Relaxed point defects in In2MgSiN4 (Pmn21)

Each is one defect in a periodic cell, named by the atoms that it adds and removes. Nearby atoms may have rearranged, and its site needn't be the most stable one. Unless it was free, the lattice is the bulk crystal's, which may come from another functional.

One N vacancy (In16Mg8N31Si8, charge +3), loosely relaxed in r2SCAN:
63
Lattice="6.7298 5.7163 -5.383 6.7298 -5.7163 -5.383 -6.7298 5.7163 -5.383" pbc="T T T"
N 6.738 4.753 -14.396
In 5.058 3.875 -13.468
In 8.421 3.874 -13.466
Si 3.359 6.739 -13.444
N 3.365 6.714 -11.705
N 5.243 3.945 -11.315
N 8.224 3.945 -11.3
N 1.498 9.639 -11.301
N 1.507 3.919 -11.221
In 1.647 1.764 -10.827
In 4.996 1.92 -10.766
Si 6.723 4.701 -10.757
Mg 3.42 4.876 -10.833
In 1.668 7.558 -10.762
Si 0.029 10.422 -10.753
In 8.415 1.863 -10.744
N 6.73 -0.987 -9.004
N -0.036 4.772 -9.008
N 6.736 4.761 -9.021
N 3.378 -0.638 -8.702
N 10.091 -0.633 -8.692
N 3.408 5.084 -8.71
N -1.879 1.797 -8.607
N 1.867 1.76 -8.614
N 4.855 1.79 -8.612
N 8.601 1.798 -8.6
N -1.867 7.506 -8.592
N 1.867 7.493 -8.592
In 1.759 3.851 -8.545
Mg -0.017 0.888 -8.104
Mg 6.742 0.933 -8.076
Si 3.377 0.994 -8.075
In -1.733 3.884 -8.118
In 5.069 3.873 -8.067
In 8.424 3.89 -8.079
Mg 0.003 6.612 -8.093
Si -3.335 6.708 -8.059
Si 3.35 6.718 -8.057
In 4.996 -1.868 -8.044
In 8.455 -1.819 -8.03
N 3.386 0.984 -6.321
N -3.355 6.666 -6.319
N 3.355 6.684 -6.308
N -0.036 0.636 -6.029
N 6.741 0.636 -6.028
N -0.008 6.374 -6.006
N 5.258 -1.79 -5.917
N -1.535 3.919 -5.932
N 5.296 3.887 -5.921
In 5.08 -3.852 -5.382
Si 6.717 -0.973 -5.385
Mg 3.405 -0.94 -5.428
In -1.687 1.82 -5.356
In 5.092 1.824 -5.364
Mg -3.441 4.825 -5.394
Mg 3.711 4.984 -5.308
In 1.7 1.458 -5.247
Si -0.415 4.952 -5.226
N 3.348 -0.614 -3.363
N -1.887 1.786 -3.206
N 1.87 1.809 -3.179
Mg -0.043 0.875 -2.691
N -0.029 0.618 -0.638

One N vacancy (In16Mg8N31Si8, charge +1), loosely relaxed in r2SCAN:
63
Lattice="6.7298 5.7163 -5.383 6.7298 -5.7163 -5.383 -6.7298 5.7163 -5.383" pbc="T T T"
N 6.732 4.742 -14.377
In 5.026 3.87 -13.488
In 8.438 3.869 -13.489
Si 3.395 6.717 -13.437
N 3.446 6.717 -11.686
N 5.247 3.944 -11.298
N 8.218 3.944 -11.298
N 1.495 3.955 -11.31
N 1.494 9.646 -11.269
In 1.675 1.867 -10.799
Si 0.002 4.736 -10.761
Mg 3.361 4.856 -10.782
In 1.701 7.546 -10.768
In 5.038 1.792 -10.746
In 8.425 1.792 -10.747
Si 0.002 10.437 -10.748
Si 6.732 4.463 -10.64
N 6.732 -0.943 -9.012
N 6.734 4.704 -8.969
N 0.002 4.752 -9.016
N 3.36 -0.63 -8.692
N 10.104 -0.63 -8.693
N 3.369 5.08 -8.707
N -1.864 1.803 -8.62
N 1.867 1.803 -8.619
N 4.838 1.794 -8.581
N 8.626 1.793 -8.582
N -1.882 7.505 -8.601
N 1.886 7.505 -8.601
Mg 0.002 0.942 -8.328
In 5.041 -1.834 -8.101
In 8.423 -1.833 -8.1
Mg 6.732 0.893 -8.077
Si 3.339 1.001 -8.054
In -1.688 3.898 -8.07
In 1.692 3.899 -8.069
Mg 0.002 6.612 -8.109
Si 3.377 6.715 -8.076
In 4.992 3.875 -8.028
In 8.473 3.873 -8.028
N 3.288 1.002 -6.303
N -3.371 6.687 -6.325
N 3.375 6.688 -6.325
N 6.732 0.663 -6.002
N 0.002 6.386 -6.016
N 5.239 -1.761 -5.928
N -1.482 3.949 -5.907
N 5.24 3.93 -5.886
N 1.486 3.951 -5.907
In 5.06 -3.848 -5.416
Mg 3.374 -0.86 -5.4
In -1.509 1.809 -5.412
In 1.512 1.81 -5.412
In 5.033 1.83 -5.385
Si 0.002 4.742 -5.372
Mg -3.363 4.829 -5.39
Mg 3.367 4.829 -5.391
N 3.365 -0.636 -3.325
N -1.857 1.78 -3.23
N 1.862 1.781 -3.23
Mg 0.002 0.885 -2.691
Si 3.357 0.999 -2.693
N 0.002 0.642 -0.608

One N vacancy (In16Mg8N31Si8, charge -1), loosely relaxed in r2SCAN:
63
Lattice="6.7298 5.7163 -5.383 6.7298 -5.7163 -5.383 -6.7298 5.7163 -5.383" pbc="T T T"
N 6.722 4.76 -14.394
In 5.023 3.891 -13.463
In 8.412 3.864 -13.474
Si 3.365 6.72 -13.436
N 3.367 6.701 -11.686
N 8.249 3.937 -11.298
N 1.466 3.996 -11.304
N 5.266 3.993 -11.296
N 1.478 9.637 -11.275
In 8.395 1.829 -10.752
In 1.636 1.859 -10.827
In 5.09 1.855 -10.819
Si 6.769 4.747 -10.752
Mg 3.365 4.843 -10.776
In 1.622 7.54 -10.775
N 6.738 -0.958 -9.01
N 6.744 4.746 -9.011
N -0.012 4.751 -9.013
N 3.363 -0.671 -8.695
N 10.096 -0.611 -8.724
N 3.366 5.082 -8.698
N -1.872 1.794 -8.582
N 1.867 1.791 -8.637
N 4.845 1.785 -8.621
N 8.601 1.793 -8.58
N 1.876 7.493 -8.609
N -1.854 7.508 -8.506
Si 3.351 0.993 -8.166
In 5.046 -1.852 -8.095
In 8.44 -1.828 -8.086
Mg 0.02 0.893 -8.087
Mg 6.706 0.893 -8.086
In -1.696 3.893 -8.052
In 1.691 3.883 -8.091
In 5.04 3.882 -8.087
In 8.43 3.893 -8.05
Mg 0.005 6.601 -8.098
Si 3.367 6.714 -8.064
Si -3.362 6.719 -8.026
N -3.366 6.662 -6.284
N 3.366 6.7 -6.317
N 0.119 0.676 -5.995
N 6.615 0.68 -5.995
N 0.035 6.328 -6.029
N 5.215 -1.778 -5.918
N -1.476 3.92 -5.893
N 1.504 3.899 -5.921
N 5.231 3.902 -5.919
In 5.069 -3.887 -5.372
Si 6.694 -0.966 -5.372
Mg 3.368 -0.935 -5.365
In -1.616 1.823 -5.393
In 1.912 1.8 -5.386
In 4.839 1.808 -5.358
Si 0.024 4.702 -5.372
Si 6.709 4.706 -5.374
Mg -3.365 4.806 -5.405
Mg 3.367 4.828 -5.416
N 3.367 -0.628 -3.318
N -1.873 1.776 -3.227
N 1.865 1.789 -3.145
Mg 0.002 0.885 -2.725
N -0.034 0.612 -0.656

One N vacancy (In16Mg8N31Si8, charge +2, atomic moments summing to 0.5 μB), loosely relaxed in r2SCAN:
63
Lattice="6.7298 5.7163 -5.383 6.7298 -5.7163 -5.383 -6.7298 5.7163 -5.383" pbc="T T T"
N 6.732 4.723 -14.381
In 5.026 3.862 -13.492
In 8.438 3.862 -13.492
Si 3.399 6.715 -13.444
N 3.432 6.705 -11.69
N 5.241 3.928 -11.3
N 8.222 3.929 -11.3
N 1.497 3.954 -11.3
N 1.492 9.636 -11.27
In 1.677 1.871 -10.804
Si 0.002 4.737 -10.76
Mg 3.363 4.847 -10.778
In 1.68 7.535 -10.768
Si 0.002 10.428 -10.752
In 5.027 1.77 -10.745
In 8.435 1.77 -10.745
Si 6.732 4.344 -10.617
N 6.732 -0.948 -9.016
N 6.732 4.712 -8.978
N 0.002 4.76 -9.017
N 3.355 -0.631 -8.693
N 10.109 -0.631 -8.693
N 3.376 5.081 -8.71
N -1.859 1.804 -8.615
N 1.863 1.804 -8.615
N 4.835 1.792 -8.584
N 8.628 1.792 -8.584
N -1.883 7.5 -8.604
N 1.887 7.5 -8.604
Mg 0.002 0.936 -8.413
In 5.043 -1.808 -8.078
In 8.421 -1.809 -8.077
Mg 6.732 0.897 -8.087
Si 3.335 1 -8.061
In -1.688 3.903 -8.092
In 1.693 3.903 -8.092
Mg 0.002 6.612 -8.104
Si 3.371 6.71 -8.075
In 4.986 3.87 -8.024
In 8.478 3.869 -8.024
N 3.302 0.989 -6.307
N -3.378 6.685 -6.329
N 3.382 6.686 -6.328
N 6.732 -5.076 -5.98
N 6.733 0.653 -6.019
N 0.001 6.385 -6.014
N 5.238 -1.763 -5.918
N 5.242 3.92 -5.888
N -1.484 3.968 -5.925
N 1.489 3.969 -5.925
In 5.058 -3.846 -5.421
Mg 3.371 -0.869 -5.396
In 5.055 1.819 -5.386
In -1.659 1.915 -5.361
In 1.664 1.915 -5.362
Si 0.002 4.749 -5.371
Mg -3.385 4.839 -5.39
Mg 3.389 4.839 -5.39
N 3.358 -0.635 -3.327
N -1.855 1.791 -3.215
N 1.859 1.791 -3.215
Mg 0.002 0.886 -2.681
Si 3.364 0.993 -2.692

One Mg vacancy (In16Mg7N32Si8, charge -2), loosely relaxed in r2SCAN:
63
Lattice="6.7298 5.7163 -5.383 6.7298 -5.7163 -5.383 -6.7298 5.7163 -5.383" pbc="T T T"
N 6.712 4.741 -14.391
In 8.422 3.885 -13.469
In 4.998 3.921 -13.391
N 3.366 6.891 -11.796
N 10.095 1.024 -11.657
N 1.268 3.806 -11.346
N 5.462 3.806 -11.346
N 8.318 3.956 -11.297
N 1.478 9.601 -11.255
In 1.678 1.839 -10.772
In 5.053 1.839 -10.772
In 8.372 1.859 -10.794
Si 6.804 4.696 -10.77
Si -0.007 10.42 -10.755
In 1.7 7.433 -10.74
N 6.748 -0.975 -9.008
N -0.048 4.753 -9.017
N 6.778 4.753 -9.016
N 3.365 -0.627 -8.714
N 10.095 -0.611 -8.746
N -1.853 1.793 -8.649
N 1.874 1.783 -8.603
N 4.856 1.783 -8.603
N 8.584 1.793 -8.649
N -1.888 7.52 -8.603
N 1.871 7.499 -8.57
N 3.365 5.087 -8.547
In 1.707 3.907 -8.163
In 5.023 3.907 -8.163
In 5.038 -1.831 -8.087
Mg -0.001 0.885 -8.102
Mg 6.732 0.885 -8.103
Si 3.365 1.002 -8.062
Si 10.095 1.03 -8.099
Mg -0.023 6.602 -8.088
Si -3.364 6.713 -8.062
In 8.463 -1.795 -8.007
In -1.7 3.854 -8.031
In 8.431 3.854 -8.032
Si 3.365 6.705 -8.016
N 3.365 0.992 -6.316
N -3.364 6.663 -6.315
N 0.03 0.623 -6.021
N 6.701 0.625 -6.022
N -0.01 6.33 -6.02
N 5.143 -1.761 -5.915
N -1.477 3.884 -5.871
N 1.484 3.927 -5.945
N 5.247 3.927 -5.944
Mg 3.365 4.843 -5.46
In 5.088 -3.857 -5.411
Si 6.656 -1.019 -5.388
Mg 3.365 -0.854 -5.377
In -1.697 1.716 -5.356
In 1.662 1.867 -5.388
In 5.068 1.866 -5.389
Si 0.008 4.703 -5.371
Mg -3.364 4.795 -5.403
N 3.365 -0.646 -3.293
N -1.87 1.783 -3.186
N 1.89 1.804 -3.22
Mg 0.024 0.886 -2.705
N 0.01 0.614 -0.637

One Mg vacancy (In16Mg7N32Si8, charge -1, atomic moments summing to 0.7 μB), relaxed in r2SCAN:
63
Lattice="6.7298 5.7163 -5.383 6.7298 -5.7163 -5.383 -6.7298 5.7163 -5.383" pbc="T T T"
N 6.721 4.748 -14.389
In 8.428 3.881 -13.481
In 5 3.919 -13.44
N 3.366 6.874 -11.787
N 10.095 1.036 -11.661
N 1.215 3.776 -11.386
N 5.517 3.777 -11.388
N 8.299 3.945 -11.306
N 1.482 9.606 -11.256
In 1.675 1.812 -10.759
In 5.055 1.812 -10.759
In 8.374 1.849 -10.782
Si 6.822 4.723 -10.755
Si -0.001 10.418 -10.753
In 1.698 7.448 -10.739
N 6.74 -0.968 -9.007
N -0.039 4.754 -9.015
N 6.769 4.754 -9.015
N 3.365 -0.625 -8.717
N 10.095 -0.607 -8.747
N -1.852 1.79 -8.642
N 1.873 1.788 -8.601
N 4.857 1.788 -8.601
N 8.583 1.791 -8.642
N -1.887 7.52 -8.601
N 1.871 7.498 -8.574
N 3.366 5.083 -8.532
In 5.032 -1.834 -8.097
In 8.46 -1.797 -8.054
Mg 0 0.887 -8.096
Mg 6.731 0.887 -8.096
Si 3.365 1.003 -8.062
Si 10.096 1.035 -8.09
In 1.704 3.902 -8.136
In 5.027 3.902 -8.135
Mg -0.018 6.606 -8.089
Si -3.365 6.715 -8.063
In -1.702 3.854 -8.03
In 8.433 3.854 -8.029
Si 3.366 6.708 -8.02
N 3.365 0.99 -6.316
N -3.365 6.67 -6.315
N 0.025 0.63 -6.014
N 6.706 0.629 -6.015
N -0.006 6.332 -6.02
N 5.159 -1.77 -5.922
N -1.481 3.89 -5.874
N 1.484 3.932 -5.931
N 5.247 3.93 -5.93
Mg 3.365 4.853 -5.472
In 5.087 -3.866 -5.399
Si 6.639 -0.995 -5.373
Mg 3.365 -0.852 -5.377
In -1.697 1.733 -5.355
In 1.666 1.867 -5.386
In 5.065 1.865 -5.386
Si 0.002 4.702 -5.37
Mg -3.364 4.795 -5.407
N 3.365 -0.643 -3.295
N -1.87 1.782 -3.191
N 1.888 1.804 -3.218
Mg 0.02 0.89 -2.706
N 0.006 0.614 -0.637

One Si vacancy (In16Mg8N32Si7, charge -4), loosely relaxed in r2SCAN:
63
Lattice="6.7298 5.7163 -5.383 6.7298 -5.7163 -5.383 -6.7298 5.7163 -5.383" pbc="T T T"
N 6.729 4.747 -14.369
In 4.986 3.894 -13.493
In 8.472 3.894 -13.492
Si 3.395 6.725 -13.453
N 3.393 6.714 -11.705
N 6.729 0.703 -11.255
N 1.956 3.745 -11.266
N 5.284 3.945 -11.335
N 8.173 3.946 -11.334
N 1.511 9.641 -11.223
In 1.675 1.794 -10.774
In 4.978 1.884 -10.81
In 8.479 1.884 -10.81
Si 6.728 4.72 -10.751
Mg 3.486 4.852 -10.778
In 1.594 7.411 -10.753
Si -0.001 10.414 -10.736
N 6.728 -1.018 -9.006
N 6.728 4.7 -8.997
N -0.001 4.92 -8.859
N 3.386 -0.613 -8.721
N 10.072 -0.613 -8.721
N 4.771 1.828 -8.67
N 8.686 1.827 -8.671
N 3.434 5.078 -8.717
N -1.831 1.756 -8.58
N 1.829 1.757 -8.58
N -1.909 7.513 -8.57
N 1.907 7.514 -8.57
Mg 6.729 0.945 -8.291
In -1.644 3.927 -8.255
In 1.643 3.928 -8.255
Si 3.333 1.009 -8.07
Si 3.394 6.69 -8.058
Mg -0.001 0.886 -8.049
In 5.03 3.849 -7.996
In 8.427 3.848 -7.996
Mg -0.001 6.645 -7.973
In 5.066 -1.788 -7.901
In 8.391 -1.789 -7.902
N 6.728 0.943 -6.348
N 3.335 0.997 -6.321
N -3.353 6.576 -6.331
N 3.352 6.577 -6.331
N -0.001 0.653 -5.957
N 4.773 -1.973 -5.883
N -1.486 3.944 -5.944
N 1.484 3.944 -5.943
N 5.218 3.924 -5.84
In 5.054 -3.922 -5.391
Mg 3.243 -0.866 -5.396
In 5.134 1.694 -5.37
In -1.672 1.903 -5.376
In 1.669 1.903 -5.377
Si -0.001 4.715 -5.378
Mg -3.326 4.787 -5.392
Mg 3.324 4.787 -5.393
N 3.294 -0.639 -3.334
N -1.864 1.792 -3.217
N 1.862 1.791 -3.219
Mg -0.001 0.877 -2.737
Si 3.333 0.973 -2.676
N -0.001 0.593 -0.656

One Si vacancy (In16Mg8N32Si7, charge -3, atomic moments summing to 0.7 μB), loosely relaxed in r2SCAN:
63
Lattice="6.7298 5.7163 -5.383 6.7298 -5.7163 -5.383 -6.7298 5.7163 -5.383" pbc="T T T"
N 6.729 4.736 -14.374
In 4.984 3.893 -13.49
In 8.474 3.893 -13.49
Si 3.385 6.714 -13.456
N 3.394 6.716 -11.709
N 6.729 0.682 -11.331
N 5.279 3.945 -11.331
N 8.178 3.945 -11.331
N 1.903 3.771 -11.238
N 1.516 9.664 -11.24
In 1.676 1.789 -10.783
In 5.002 1.875 -10.809
In 8.456 1.875 -10.81
Si 6.729 4.726 -10.755
Mg 3.47 4.854 -10.782
In 1.622 7.465 -10.774
Si -0.001 10.42 -10.743
N 6.728 -1.002 -9.027
N 6.729 4.716 -9.003
N 3.397 -0.624 -8.719
N 10.06 -0.624 -8.718
N 4.786 1.821 -8.663
N 8.672 1.821 -8.664
N 0 4.832 -8.724
N 3.427 5.084 -8.717
N -1.837 1.741 -8.589
N 1.835 1.741 -8.589
N -1.902 7.511 -8.589
N 1.9 7.511 -8.589
Mg 6.729 0.929 -8.222
In -1.736 3.865 -8.216
In 1.735 3.865 -8.212
Mg -0.001 0.872 -8.059
Si 3.343 0.997 -8.073
Si 3.389 6.702 -8.061
In 5.046 3.859 -8.011
In 8.412 3.859 -8.011
Mg -0.001 6.69 -8.041
In 5.074 -1.789 -7.902
In 8.384 -1.789 -7.902
N 6.729 0.934 -6.278
N 3.333 1 -6.327
N -3.344 6.593 -6.333
N 3.341 6.591 -6.333
N -0.001 0.656 -5.971
N -1.485 3.938 -5.963
N 1.484 3.938 -5.961
N 4.821 -1.948 -5.856
N 5.212 3.947 -5.857
In 5.052 -3.929 -5.4
Mg 3.257 -0.862 -5.4
In 5.105 1.749 -5.391
In -1.668 1.89 -5.369
In 1.665 1.889 -5.369
Si -0.001 4.718 -5.398
Mg -3.326 4.797 -5.393
Mg 3.325 4.797 -5.392
N 3.301 -0.631 -3.334
N -1.864 1.798 -3.214
N 1.863 1.798 -3.214
Mg -0.001 0.883 -2.727
Si 3.339 0.986 -2.678
N -0.001 0.602 -0.649

One In vacancy (In15Mg8N32Si8, charge -3), loosely relaxed in r2SCAN:
63
Lattice="6.7298 5.7163 -5.383 6.7298 -5.7163 -5.383 -6.7298 5.7163 -5.383" pbc="T T T"
N 6.707 4.718 -14.402
In 5.012 3.87 -13.461
In 8.417 3.889 -13.477
Si 3.378 6.707 -13.454
N 10.115 1.016 -11.688
N 3.392 6.711 -11.706
N 6.71 0.672 -11.339
N 5.24 3.926 -11.292
N 8.212 3.927 -11.308
N 1.449 9.591 -11.284
N 1.522 4.089 -11.249
In 4.92 1.829 -10.769
In 8.399 1.843 -10.763
Si 6.722 4.718 -10.761
Si 0.028 4.751 -10.777
Mg 3.365 4.826 -10.793
In 1.662 7.511 -10.773
N 6.768 -1.004 -9.002
N 6.735 4.734 -9.016
N -0.031 4.8 -9.015
N 3.362 -0.638 -8.689
N 10.075 -0.645 -8.699
N 3.386 5.098 -8.705
N -1.869 1.79 -8.618
N 4.844 1.784 -8.584
N 8.615 1.792 -8.597
N -1.845 7.499 -8.599
N 1.882 7.5 -8.594
N 1.854 1.764 -8.332
In 1.695 3.822 -8.255
Mg 0.034 0.888 -8.163
In 5.041 -1.822 -8.085
Mg 6.731 0.871 -8.118
In -1.695 3.891 -8.063
In 5.035 3.885 -8.056
In 8.431 3.89 -8.053
Si -3.354 6.7 -8.058
Si 3.342 1.002 -8.012
Mg -0.005 6.604 -8.042
Si 3.382 6.719 -8.049
In 8.43 -1.928 -7.94
N -3.358 6.653 -6.381
N 3.425 0.889 -6.266
N -0.016 0.622 -6.029
N 6.7 0.68 -6.039
N 1.478 3.978 -5.984
N 5.261 -1.783 -5.922
N -1.501 3.947 -5.89
N 5.185 3.882 -5.893
In 1.688 1.862 -5.523
In 5.216 -3.891 -5.42
Mg 3.38 -0.93 -5.397
In -1.646 1.85 -5.383
In 5.056 1.818 -5.354
Si 0.012 4.732 -5.371
Si 6.688 4.723 -5.4
Mg 3.339 4.847 -5.411
Mg -3.497 4.948 -5.39
N 3.363 -0.665 -3.351
N 1.917 1.783 -3.326
N -1.865 1.798 -3.221
Mg 0.083 0.895 -2.685
N -0.058 0.534 -0.717

One In vacancy (In15Mg8N32Si8, charge -2, atomic moments summing to 0.7 μB), loosely relaxed in r2SCAN:
63
Lattice="6.7298 5.7163 -5.383 6.7298 -5.7163 -5.383 -6.7298 5.7163 -5.383" pbc="T T T"
N 6.719 4.718 -14.392
In 5.011 3.883 -13.454
In 8.429 3.886 -13.46
Si 3.379 6.706 -13.457
N 10.133 1.012 -11.684
N 3.395 6.709 -11.709
N 6.685 0.68 -11.35
N 5.236 3.925 -11.288
N 8.21 3.925 -11.296
N 1.521 4.072 -11.26
N 1.469 9.586 -11.283
In 4.923 1.845 -10.755
In 8.397 1.837 -10.767
Si 6.721 4.716 -10.752
Si 0.032 4.752 -10.779
Mg 3.36 4.828 -10.794
In 1.672 7.499 -10.766
Si -0.011 10.396 -10.756
N 6.759 -0.993 -9.008
N 6.734 4.728 -9.006
N -0.029 4.801 -9.02
N 3.363 -0.634 -8.686
N 10.081 -0.644 -8.705
N 3.385 5.098 -8.704
N -1.863 1.784 -8.619
N 4.838 1.781 -8.586
N 8.616 1.785 -8.603
N -1.861 7.503 -8.587
N 1.887 7.501 -8.586
N 1.845 1.763 -8.325
In 1.693 3.827 -8.249
In 5.044 -1.819 -8.083
Mg 0.028 0.885 -8.135
Mg 6.732 0.875 -8.115
In -1.685 3.884 -8.07
In 5.025 3.876 -8.07
In 8.432 3.872 -8.06
Mg -0.002 6.606 -8.052
Si 3.388 6.718 -8.05
In 8.425 -1.9 -7.956
Si 3.341 1.001 -8.011
N -3.366 6.627 -6.401
N 3.429 0.904 -6.261
N -0.02 0.623 -6.013
N 6.702 0.685 -6.035
N 1.47 3.989 -5.986
N 5.263 -1.778 -5.92
N 5.203 3.916 -5.897
N -1.508 3.952 -5.897
In 1.68 1.872 -5.54
In 5.199 -3.865 -5.404
Mg 3.378 -0.927 -5.399
In 5.063 1.828 -5.356
In -1.652 1.853 -5.38
Si 0.001 4.738 -5.372
Mg 3.331 4.848 -5.409
Mg -3.475 4.901 -5.377
N 3.363 -0.669 -3.346
N 1.905 1.794 -3.329
N -1.857 1.797 -3.213
Mg 0.079 0.897 -2.726
Si 3.352 0.985 -2.725
N -0.055 0.515 -0.721

One interstitial N atom (In16Mg8N33Si8, charge +1, atomic moments summing to 1.4 μB), loosely relaxed in r2SCAN:
65
Lattice="6.7298 5.7163 -5.383 6.7298 -5.7163 -5.383 -6.7298 5.7163 -5.383" pbc="T T T"
N 6.732 4.761 -14.389
In 8.421 3.896 -13.45
In 5.046 3.885 -13.449
Si 3.363 6.76 -13.43
N 10.092 0.99 -11.694
N 3.361 6.751 -11.693
N 6.64 0.733 -11.398
N 8.205 3.943 -11.285
N 1.486 3.958 -11.304
N 5.219 3.963 -11.297
N 1.501 9.664 -11.302
In 1.642 1.842 -10.821
In 8.379 1.841 -10.766
Si 6.703 4.718 -10.751
Mg 3.375 4.889 -10.84
In 1.653 7.578 -10.764
Si 0.032 10.444 -10.751
In 4.99 1.916 -10.741
N 6.705 -0.942 -9.056
N -0.054 4.794 -9.053
N 6.714 4.764 -9.01
N 3.348 -0.624 -8.721
N 10.119 -0.595 -8.651
N 3.374 5.113 -8.732
N -1.877 1.824 -8.604
N 1.867 1.791 -8.622
N 4.837 1.814 -8.589
N 8.597 1.807 -8.606
N -1.906 7.531 -8.615
N 1.854 7.517 -8.591
In 1.704 3.89 -8.377
In 5.008 -1.819 -8.098
In 8.432 -1.813 -8.134
Mg -0.005 0.907 -8.102
Mg 6.722 0.92 -8.102
Si 3.358 0.998 -8.073
In -1.727 3.913 -8.091
In 5.018 3.902 -8.063
In 8.418 3.901 -8.084
Mg -0.029 6.636 -8.105
Si 3.348 6.738 -8.064
Si -3.37 6.725 -8.047
N 3.402 0.892 -6.333
N -3.375 6.702 -6.312
N 1.117 4.063 -6.222
N 5.25 -1.779 -5.954
N -0.029 0.644 -6.02
N 6.724 0.668 -6.043
N 5.312 3.92 -5.921
N -1.626 3.982 -5.915
N 2.148 3.629 -5.58
In 5.072 -3.829 -5.386
Si 6.712 -0.956 -5.416
Mg 3.405 -0.949 -5.418
In 5.048 1.847 -5.397
In -1.674 1.875 -5.376
Mg -3.439 4.864 -5.397
Si -0.26 4.872 -5.37
In 1.73 1.494 -5.26
Mg 3.675 4.961 -5.296
N 3.345 -0.607 -3.35
N -1.888 1.808 -3.217
N 1.832 1.771 -3.15
Mg -0.049 0.888 -2.682
N -0.024 0.644 -0.62

One interstitial N atom (In16Mg8N33Si8, charge +3), loosely relaxed in r2SCAN:
65
Lattice="6.7298 5.7163 -5.383 6.7298 -5.7163 -5.383 -6.7298 5.7163 -5.383" pbc="T T T"
N 6.746 4.459 -14.569
Si 3.389 6.736 -13.455
In 4.943 3.83 -13.368
In 8.551 3.828 -13.368
N 3.396 6.662 -11.719
N 1.552 9.528 -11.427
N 5.261 3.914 -11.271
N 8.231 3.914 -11.272
N 1.505 3.962 -11.326
In 5.094 1.781 -10.79
In 8.396 1.78 -10.79
Si 0.016 4.729 -10.761
Si 6.747 4.724 -10.756
Mg 3.395 4.85 -10.792
In 1.712 7.452 -10.769
In 1.808 1.984 -10.689
N 0.019 0.391 -10.65
N 0.017 0.077 -9.363
N 6.746 -0.941 -9.024
N 6.746 4.717 -9.006
N 0.016 4.754 -9.022
N 3.318 -0.61 -8.741
N 10.175 -0.61 -8.741
N 3.406 5.13 -8.738
N 4.871 1.75 -8.64
N 8.62 1.749 -8.64
N -1.898 1.911 -8.557
N 1.93 1.911 -8.557
N -1.879 7.513 -8.607
N 1.911 7.511 -8.607
In 5.005 3.833 -8.21
In 8.487 3.833 -8.21
In 5.048 -1.774 -8.109
In 8.443 -1.775 -8.109
Mg 6.745 0.901 -8.101
Si 3.373 1.02 -8.072
Mg 0.016 6.621 -8.124
Si 3.425 6.738 -8.072
In -1.708 4.012 -8.049
In 1.739 4.012 -8.049
Mg 0.016 1.381 -7.829
N 3.365 0.947 -6.336
N -3.401 6.686 -6.323
N 3.433 6.687 -6.322
N 0.015 6.34 -6.069
N 6.745 0.632 -6.026
N 5.213 3.813 -6.045
N 5.257 -1.755 -5.943
N 0.016 0.688 -5.906
N -1.485 3.957 -5.905
N 1.518 3.959 -5.904
Si 6.747 4.304 -5.608
Mg 3.367 -0.866 -5.41
In 5.049 1.736 -5.386
In -1.719 1.892 -5.386
In 1.751 1.893 -5.386
Si 0.016 4.731 -5.379
Mg -3.377 4.826 -5.426
Mg 3.411 4.827 -5.426
In 4.953 -3.732 -5.306
N 3.356 -0.586 -3.355
N -1.837 1.837 -3.211
N 1.869 1.837 -3.211
Mg 0.016 0.947 -3.131
Si 3.337 1.022 -2.69

One interstitial N atom (In16Mg8N33Si8, charge -1), loosely relaxed in r2SCAN:
65
Lattice="6.7298 5.7163 -5.383 6.7298 -5.7163 -5.383 -6.7298 5.7163 -5.383" pbc="T T T"
N 6.661 4.704 -14.413
In 8.413 3.966 -13.467
In 4.971 3.846 -13.45
N 10.069 1.001 -11.696
N 3.323 6.676 -11.704
N 5.194 3.895 -11.288
N 8.176 3.944 -11.299
N 1.433 3.955 -11.342
N 1.45 9.637 -11.292
In 8.351 1.845 -10.788
In 1.569 1.869 -10.777
Mg 3.308 4.801 -10.775
In 4.987 1.805 -10.718
Si 6.673 4.698 -10.738
In 1.648 7.557 -10.734
N 6.728 -1.011 -9.025
N 6.662 4.7 -9.004
N -0.093 4.897 -9.044
N 2.706 2.183 -8.828
N 3.389 -0.617 -8.739
N 10.06 -0.642 -8.709
N 3.325 5.16 -8.721
N 5.162 1.696 -8.551
N -1.956 1.793 -8.613
N 8.601 1.795 -8.63
N 1.174 2.02 -8.641
N -1.936 7.503 -8.62
N 1.849 7.569 -8.572
In 8.415 -1.904 -8.121
In 5.033 -1.836 -8.073
Mg -0.218 0.806 -8.054
Mg 6.878 0.814 -8.078
Si 3.641 0.984 -8.07
Si 10.049 0.994 -8.071
In 4.918 3.817 -8.114
In -1.695 3.876 -8.109
In 8.37 3.866 -8.078
In 1.599 4.039 -8.078
Mg -0.062 6.681 -8.082
Si 3.344 6.76 -8.057
N 3.391 0.919 -6.346
N -3.438 6.701 -6.349
N -0.083 0.609 -5.985
N 6.731 0.661 -6.027
N -0.04 6.351 -6.025
N 5.213 -1.784 -5.91
N -1.509 3.928 -5.933
N 5.183 3.915 -5.932
N 1.482 3.952 -5.913
In 1.635 1.82 -5.541
In 5.06 -3.886 -5.381
Si 6.695 -0.96 -5.387
Mg 3.335 -0.903 -5.386
In -1.72 1.845 -5.382
In 5.055 1.833 -5.394
Si -0.021 4.719 -5.381
Si 6.673 4.707 -5.402
Mg -3.403 4.847 -5.443
Mg 3.345 4.846 -5.414
N 3.324 -0.668 -3.317
N 1.835 1.745 -3.312
N -1.896 1.817 -3.221
Mg -0.045 0.853 -2.767
Si 3.312 0.975 -2.711
N -0.057 0.599 -0.699
